Relaxed point defects in NdTmO2Te (I4mm)

Each is one defect in a periodic cell, named by the atoms that it adds and removes. Nearby atoms may have rearranged, and its site needn't be the most stable one. Unless it was free, the lattice is the bulk crystal's, which may come from another functional.

One interstitial H atom (HNd12O24Te12Tm12, charge +1), loosely relaxed in r2SCAN:
61
Lattice="7.9094 -7.9094 0 9.8867 1.9773 -6.3109 9.8867 1.9773 6.3109" pbc="T T T"
Nd 17.811 -5.911 -6.289
Nd 13.833 -1.972 -6.286
Te 15.81 -3.947 -4.267
Te 11.869 -0.005 -4.259
Tm 17.816 -1.735 -2.259
Tm 9.913 1.739 -2.259
Tm 13.873 -5.951 -2.189
H 17.045 -3.953 -2.243
Tm 9.903 -2.039 -2.197
Tm 13.86 -1.978 -2.183
Tm 13.834 1.978 -2.196
O 17.706 -3.952 -1.476
O 11.887 -5.938 -1.236
O 15.866 -5.946 -1.215
O 9.897 -3.976 -1.22
O 13.87 -3.965 -1.213
O 21.72 -3.945 -1.219
O 7.915 -1.999 -1.219
O 11.883 -2 -1.208
O 15.854 -1.966 -1.216
O 19.725 -1.959 -1.227
O 9.902 -0.08 -1.197
O 5.947 -0.01 -1.22
O 13.84 0.003 -1.217
O 17.793 0.086 -1.198
O 11.826 1.967 -1.227
O 15.801 2 -1.208
Nd 7.918 -3.97 0.019
Nd 11.872 -3.979 0.029
Nd 19.761 -3.949 -0.014
Nd 23.708 -3.938 0.034
Nd 3.962 0.011 0.022
Nd 7.91 -0.02 0.042
Nd 15.808 0.019 0.045
Nd 19.78 0.034 0.047
Nd 15.774 -3.955 0.079
Nd 11.882 -0.022 0.052
Te 9.911 -5.929 2.025
Te 13.861 -5.93 2.039
Te 17.796 -5.909 2
Te 5.925 -1.994 2.048
Te 9.873 -1.972 2.049
Te 13.83 -1.991 2.035
Te 17.78 -1.978 1.999
Te 21.733 -1.993 2.031
Te 13.846 1.984 2.023
Te 17.788 1.991 2.04
Tm 19.786 -3.966 4.1
Tm 11.851 -3.937 4.117
Tm 15.812 -3.945 4.121
Tm 11.866 0.011 4.115
Tm 15.825 -0.013 4.123
Tm 7.9 0.071 4.121
O 15.811 -5.905 5.114
O 17.799 -3.954 5.079
O 13.824 -3.949 5.1
O 11.851 -1.966 5.093
O 15.814 -1.982 5.102
O 9.889 0.027 5.091
O 13.842 0 5.097
O 11.875 1.982 5.083

One interstitial H atom (HNd12O24Te12Tm12, charge -1), loosely relaxed in r2SCAN:
61
Lattice="7.9094 -7.9094 0 9.8867 1.9773 -6.3109 9.8867 1.9773 6.3109" pbc="T T T"
Nd 13.857 -1.975 -6.294
Te 15.829 -3.907 -4.297
Te 11.903 -0.004 -4.294
Te 8.052 0.115 -4.296
Tm 13.855 -5.936 -2.216
Tm 9.901 -1.981 -2.212
Tm 13.861 -1.974 -2.193
Tm 17.801 -1.969 -2.191
Tm 9.894 1.968 -2.218
Tm 13.872 1.961 -2.195
O 21.773 -3.955 -1.254
O 11.876 -5.935 -1.238
O 15.831 -5.933 -1.23
O 9.901 -3.959 -1.245
O 13.855 -3.959 -1.238
O 17.804 -3.959 -1.248
O 7.939 -1.982 -1.231
O 11.876 -1.978 -1.23
O 15.834 -1.979 -1.203
O 19.793 -1.974 -1.244
O 5.943 0.014 -1.235
O 9.903 -0.003 -1.235
O 13.858 -0.002 -1.206
O 17.815 -0.001 -1.206
O 11.878 1.966 -1.244
O 15.835 1.977 -1.198
Nd 7.93 -3.961 0.007
Nd 11.875 -3.959 0.012
Nd 15.834 -3.956 0.019
Nd 19.79 -3.958 -0.004
Nd 23.743 -3.951 0.019
Nd 0.018 0.004 0.008
Nd 3.964 0.004 0.008
Nd 7.923 -0.001 0.013
Nd 11.878 0.001 0.02
Nd 19.793 -0.003 0.018
Nd 15.837 -0.001 0.106
Te 9.882 -5.95 2.012
Te 13.836 -5.958 2.016
Te 13.758 -2.08 2.02
Te 17.93 -2.092 2.015
Te 5.971 -1.971 2.023
Te 9.872 -1.989 2.021
Te 21.807 -1.936 2.007
Te 9.824 1.906 2.022
Te 13.734 2.087 2.01
H 15.844 0.01 2.19
Tm 15.832 -3.952 4.095
Tm 19.788 -3.959 4.081
Tm 11.889 -3.948 4.088
Tm 7.917 -0.009 4.121
Tm 11.881 -0.002 4.095
Tm 15.832 -0.002 4.106
O 15.831 -5.927 5.074
O 13.855 -3.955 5.082
O 17.809 -3.957 5.072
O 11.878 -1.977 5.074
O 15.835 -1.993 5.076
O 9.905 -0.004 5.08
O 13.84 0.001 5.08
O 11.877 1.975 5.067
